Relaxed crystal structures

V3Mo2O6 (C2/m), relaxed in r2SCAN+U:
{"group": "C2/m", "cell": {"a": 5.508, "b": 9.492, "c": 4.994, "beta": 111.3}, "sites": [["Mo", "4g", 0, 0.1676, 0], ["V", "2c", 0, 0, 0.5], ["V", "4h", 0, 0.6604, 0.5], ["O", "4i", 0.2372, 0, 0.2561], ["O", "8j", 0.2628, 0.325, 0.2618]]}

NbV4O5 (C2/m), relaxed in r2SCAN+U:
{"group": "C2/m", "cell": {"a": 9.463, "b": 4.387, "c": 6.753, "beta": 131.9}, "sites": [["Nb", "2a", 0, 0, 0], ["V", "4i", 0.1978, 0, 0.8035], ["V", "4i", 0.3985, 0, 0.5994], ["O", "2b", 0, 0.5, 0], ["O", "4i", 0.1053, 0, 0.4156], ["O", "4i", 0.3112, 0, 0.2093]]}

NbV4O5 (I4/m), relaxed in r2SCAN+U:
{"group": "I4/m", "cell": {"a": 7.055, "c": 4.482}, "sites": [["Nb", "2a", 0, 0, 0], ["V", "8h", 0.1982, 0.3994, 0], ["O", "2b", 0, 0, 0.5], ["O", "8h", 0.1028, 0.6905, 0]]}

VO (Cmcm), relaxed in r2SCAN+U:
{"group": "Cmcm", "cell": {"a": 3.062, "b": 4.963, "c": 5.259}, "sites": [["V", "4a", 0, 0, 0], ["O", "4c", 0, 0.3442, 0.25]]}
